Relaxed structures from a DFT study of an interstitial N2 molecule in amorphous In-Ga-Zn oxide (In:Ga:Zn = 2:1:2)

They can include metastable forms and reference structures, such as a clean host or a free molecule. Learned potentials proposed many of the starting structures, and made any amorphous part.

A periodic cell (Ga14In28N2O91Zn28), relaxed in r2SCAN:
163
Lattice="12.7405 0 0 0 12.7405 0 0 0 12.7405" pbc="T T T"
O 5.995 7.252 0.105
Ga 3.283 1.402 0.294
Ga 8.106 11.682 0.26
O 2.221 12.599 0.364
O 1.32 9.627 0.566
O 12.613 3.642 0.716
In 1.679 4.793 0.676
O 11.894 11.988 0.675
In 11.045 5.375 0.759
O 3.112 3.164 0.997
Zn 4.265 7.738 0.961
Ga 8.359 2.544 1.147
O 0.375 6.465 1.065
O 9.729 7.19 1.053
O 7.867 0.523 1.259
O 10.164 1.899 1.301
In 7.717 6.465 1.319
In 4.878 4.287 1.402
O 3.468 5.98 1.374
O 9.398 10.884 1.357
O 9.008 4.414 1.631
In 5.888 0.629 1.892
O 6.5 2.734 1.862
In 0.174 10.665 2.012
O 7.579 8.523 2.094
In 10.174 0.026 2.207
O 3.817 0.978 2.227
In 9.629 8.959 2.206
O 6.361 5.425 2.477
O 11.768 8.896 2.501
O 4.459 8.591 2.684
In 12.544 3.326 2.782
O 11.404 5.166 2.828
O 1.699 4.366 2.894
Zn 12.691 7.006 2.902
O 5.375 11.57 2.953
Zn 3.367 11.999 2.997
O 0.91 1.6 3.131
In 2.797 2.47 3.331
In 6.22 9.481 3.327
O 1.885 10.772 3.297
Ga 6.671 3.845 3.439
Ga 9.784 4.181 3.381
In 3.057 5.897 3.444
O 11.601 11.719 3.373
Zn 2.828 9.061 3.514
O 4.519 3.73 3.564
O 1.738 7.486 3.696
O 8.305 3.036 3.808
O 8.983 0.079 3.963
Zn 12.658 0.352 4.099
O 10.985 2.797 4.059
O 9.572 9.172 4.342
Zn 11.531 9.139 4.536
Zn 9.011 11.056 4.643
O 9.426 5.533 4.693
O 12.176 7.185 4.808
O 7.045 10.663 4.896
O 3.431 12.401 4.938
O 6.052 1.415 5.037
O 6.547 7.993 5.032
N 0.772 4.071 5.162
In 5.482 12.119 5.222
In 8.182 1.441 5.26
O 6.504 4.341 5.25
O 3.777 6.008 5.316
N 1.105 5.049 5.529
O 2.842 2.451 5.57
Ga 10.944 6.114 5.59
Zn 1.128 7.919 5.641
In 1.927 11.101 5.575
In 4.838 3.021 5.705
O 2.907 9.219 5.655
O 0.138 9.803 5.726
In 5.752 6.224 5.9
In 8.5 8.009 5.851
O 0.376 12.635 5.867
Zn 11.096 2.889 5.954
Zn 8.337 4.53 6.012
O 9.936 11.3 6.381
O 9.193 2.821 6.52
Zn 6.108 9.34 6.515
O 11.377 4.74 6.701
O 10.291 7.473 6.665
In 1.647 1.298 6.872
O 7.7 6.192 6.936
O 5.197 10.91 6.929
O 7.529 0.102 7.044
Zn 2.916 5.422 6.962
In 11.868 11.12 7.081
O 12.48 2.399 7.222
O 4.695 4.507 7.275
Ga 3.277 8.493 7.302
O 1.959 7.208 7.39
O 5.015 7.688 7.36
O 7.894 9.407 7.383
Ga 8.437 11.228 7.413
O 2.188 11.878 7.594
Ga 12.661 4.267 7.966
O 6.891 2.782 8.078
O 4.654 0.729 8.215
O 1.735 4.564 8.203
Ga 6.456 0.975 8.322
Zn 8.841 2.898 8.45
In 11.142 7.716 8.492
O 12.002 9.521 8.507
In 4.017 11.402 8.509
Ga 5.698 4.041 8.722
O 12.084 12.3 8.745
Zn 8.261 6.118 8.796
O 3.371 9.43 8.862
O 1.691 1.466 8.98
O 12.28 6.069 8.968
Ga 5.29 7.267 9.139
In 11.716 1.507 9.164
O 8.702 11.152 9.212
Zn 1.234 12.277 9.265
O 9.643 1.404 9.351
O 6.333 5.682 9.449
O 9.113 4.507 9.524
In 1.619 6.254 9.548
O 9.312 7.61 9.519
Zn 8.105 9.283 9.534
O 12.226 3.512 9.623
Zn 3.56 1.467 9.666
O 3.733 6.698 9.938
O 6.255 8.574 9.947
O 4.863 3.035 9.977
Ga 8.745 0.005 10.12
O 6.929 0.528 10.087
Zn 0.015 9.788 10.2
Zn 11.321 5.04 10.415
Zn 3.184 8.503 10.562
O 3.936 11.831 10.578
Zn 1.087 2.82 10.652
O 1.244 8.082 10.65
O 1.065 11.246 10.859
Zn 3.591 4.016 11.163
O 1.82 4.798 11.241
O 12.419 1.441 11.258
O 2.773 2.107 11.346
Ga 8.768 4.253 11.347
Zn 5.6 12.416 11.299
Zn 6.223 5.91 11.457
Zn 6.028 2.557 11.584
O 8.349 9.328 11.642
O 11.401 6.546 11.687
In 9.666 7.745 11.658
O 11.364 9.284 11.655
O 9.352 12.253 11.757
O 10.483 4.016 11.912
O 8.168 5.923 11.899
In 6.285 9.149 11.991
O 7.872 2.834 12.056
O 5.266 4.39 12.13
In 2.718 10.821 12.141
O 4.05 9.149 12.194
Zn 0.465 12.717 12.194
Zn 10.701 10.947 12.284
In 0.183 8.038 12.487
O 5.136 1.112 12.595
Zn 11.335 2.348 12.557
O 6.41 11.166 12.577

A periodic cell (Ga14In28N2O91Zn28), relaxed in HSE06:
163
Lattice="12.7405 0 0 0 12.7405 0 0 0 12.7405" pbc="T T T"
O 5.994 7.276 0.099
Ga 3.278 1.405 0.285
Ga 8.095 11.674 0.27
O 2.233 12.594 0.341
O 1.305 9.627 0.546
O 12.613 3.651 0.731
In 1.675 4.803 0.682
O 11.902 11.957 0.659
In 11.035 5.374 0.766
O 3.113 3.182 0.969
Zn 4.267 7.751 0.968
Ga 8.366 2.531 1.141
O 0.389 6.477 1.057
O 9.706 7.192 1.061
O 7.848 0.504 1.264
O 10.152 1.854 1.291
In 7.698 6.496 1.313
In 4.868 4.29 1.415
O 3.472 5.986 1.398
O 9.385 10.872 1.369
O 9.029 4.378 1.644
In 5.874 0.638 1.874
O 6.518 2.721 1.87
In 0.17 10.654 2.001
O 7.58 8.52 2.127
In 10.157 0.008 2.218
O 3.805 0.992 2.211
In 9.621 8.953 2.221
O 6.378 5.409 2.45
O 11.753 8.905 2.508
O 4.458 8.633 2.678
In 12.555 3.346 2.786
O 11.414 5.182 2.816
O 1.713 4.364 2.897
Zn 12.68 7.016 2.9
O 5.381 11.596 2.938
Zn 3.368 12 2.979
O 0.911 1.628 3.138
In 2.798 2.467 3.334
In 6.218 9.492 3.323
O 1.873 10.777 3.281
O 11.613 11.739 3.342
Ga 6.683 3.845 3.43
Ga 9.794 4.179 3.385
In 3.032 5.91 3.448
O 4.533 3.693 3.548
Zn 2.824 9.07 3.523
O 1.733 7.493 3.697
O 8.304 3.054 3.856
O 8.998 0.09 3.987
Zn 12.673 0.352 4.088
O 11.004 2.828 4.061
O 9.563 9.174 4.351
Zn 11.525 9.14 4.541
O 9.446 5.527 4.694
Zn 8.992 11.062 4.664
O 12.171 7.195 4.817
O 7.021 10.675 4.878
O 3.432 12.379 4.915
O 6.559 8.004 5.039
O 6.054 1.412 5.103
N 0.782 4.056 5.191
O 6.485 4.363 5.234
In 5.467 12.125 5.212
In 8.178 1.442 5.276
O 3.799 5.972 5.294
N 1.116 5.039 5.516
O 2.853 2.429 5.567
Ga 10.947 6.118 5.598
Zn 1.121 7.931 5.643
In 1.927 11.111 5.572
In 4.832 3.038 5.687
O 2.897 9.234 5.653
O 0.134 9.823 5.729
In 5.759 6.24 5.883
In 8.5 8.015 5.864
O 0.391 12.642 5.858
Zn 11.081 2.905 5.966
Zn 8.325 4.524 5.982
O 9.948 11.286 6.39
O 9.185 2.821 6.533
Zn 6.115 9.361 6.512
O 11.403 4.751 6.701
O 10.281 7.463 6.676
In 1.633 1.305 6.866
O 7.696 6.192 6.929
O 5.194 10.926 6.92
Zn 2.943 5.444 6.981
O 7.564 0.104 7.069
In 11.872 11.119 7.084
O 12.474 2.4 7.232
O 4.698 4.488 7.273
O 5.007 7.685 7.344
Ga 3.276 8.5 7.292
O 1.966 7.213 7.371
O 7.899 9.419 7.374
Ga 8.46 11.232 7.432
O 2.203 11.888 7.581
Ga 12.665 4.264 7.974
O 6.896 2.777 8.11
O 4.672 0.717 8.238
O 1.728 4.59 8.206
Ga 6.468 0.968 8.327
Zn 8.842 2.883 8.469
In 11.138 7.715 8.491
O 11.986 9.519 8.506
In 4.019 11.406 8.502
Ga 5.698 4.039 8.722
O 12.099 12.319 8.717
Zn 8.26 6.105 8.792
O 3.375 9.437 8.842
O 1.702 1.474 8.96
O 12.274 6.081 8.984
Ga 5.285 7.261 9.119
In 11.718 1.507 9.172
O 8.724 11.139 9.222
Zn 1.242 12.283 9.247
O 9.657 1.388 9.364
O 6.323 5.684 9.447
O 9.106 4.5 9.542
O 9.322 7.596 9.521
Zn 8.112 9.271 9.539
Zn 3.565 1.505 9.639
O 12.225 3.51 9.623
In 1.612 6.245 9.561
O 3.722 6.703 9.906
O 6.245 8.568 9.928
O 4.866 3.054 9.989
O 6.94 0.503 10.083
Ga 8.749 12.732 10.127
Zn 0.01 9.777 10.2
Zn 11.315 5.039 10.42
Zn 3.179 8.502 10.538
O 1.239 8.068 10.648
O 3.947 11.786 10.572
Zn 1.084 2.818 10.658
O 1.071 11.241 10.836
Zn 3.589 4.003 11.198
O 12.422 1.44 11.259
O 2.773 2.104 11.337
O 1.822 4.805 11.256
Zn 5.596 12.408 11.293
Ga 8.771 4.254 11.363
Zn 6.222 5.91 11.463
Zn 6.024 2.569 11.602
O 8.332 9.286 11.638
O 11.385 6.538 11.71
In 9.664 7.735 11.662
O 11.362 9.265 11.654
O 9.336 12.224 11.762
O 10.484 4.017 11.924
O 8.159 5.915 11.917
In 6.263 9.151 11.955
O 7.873 2.835 12.06
In 2.711 10.819 12.125
O 5.267 4.398 12.153
O 4.032 9.148 12.179
Zn 0.463 12.697 12.183
Zn 10.689 10.927 12.293
In 0.185 8.033 12.476
O 5.13 1.11 12.589
Zn 11.339 2.35 12.569
O 6.416 11.145 12.557
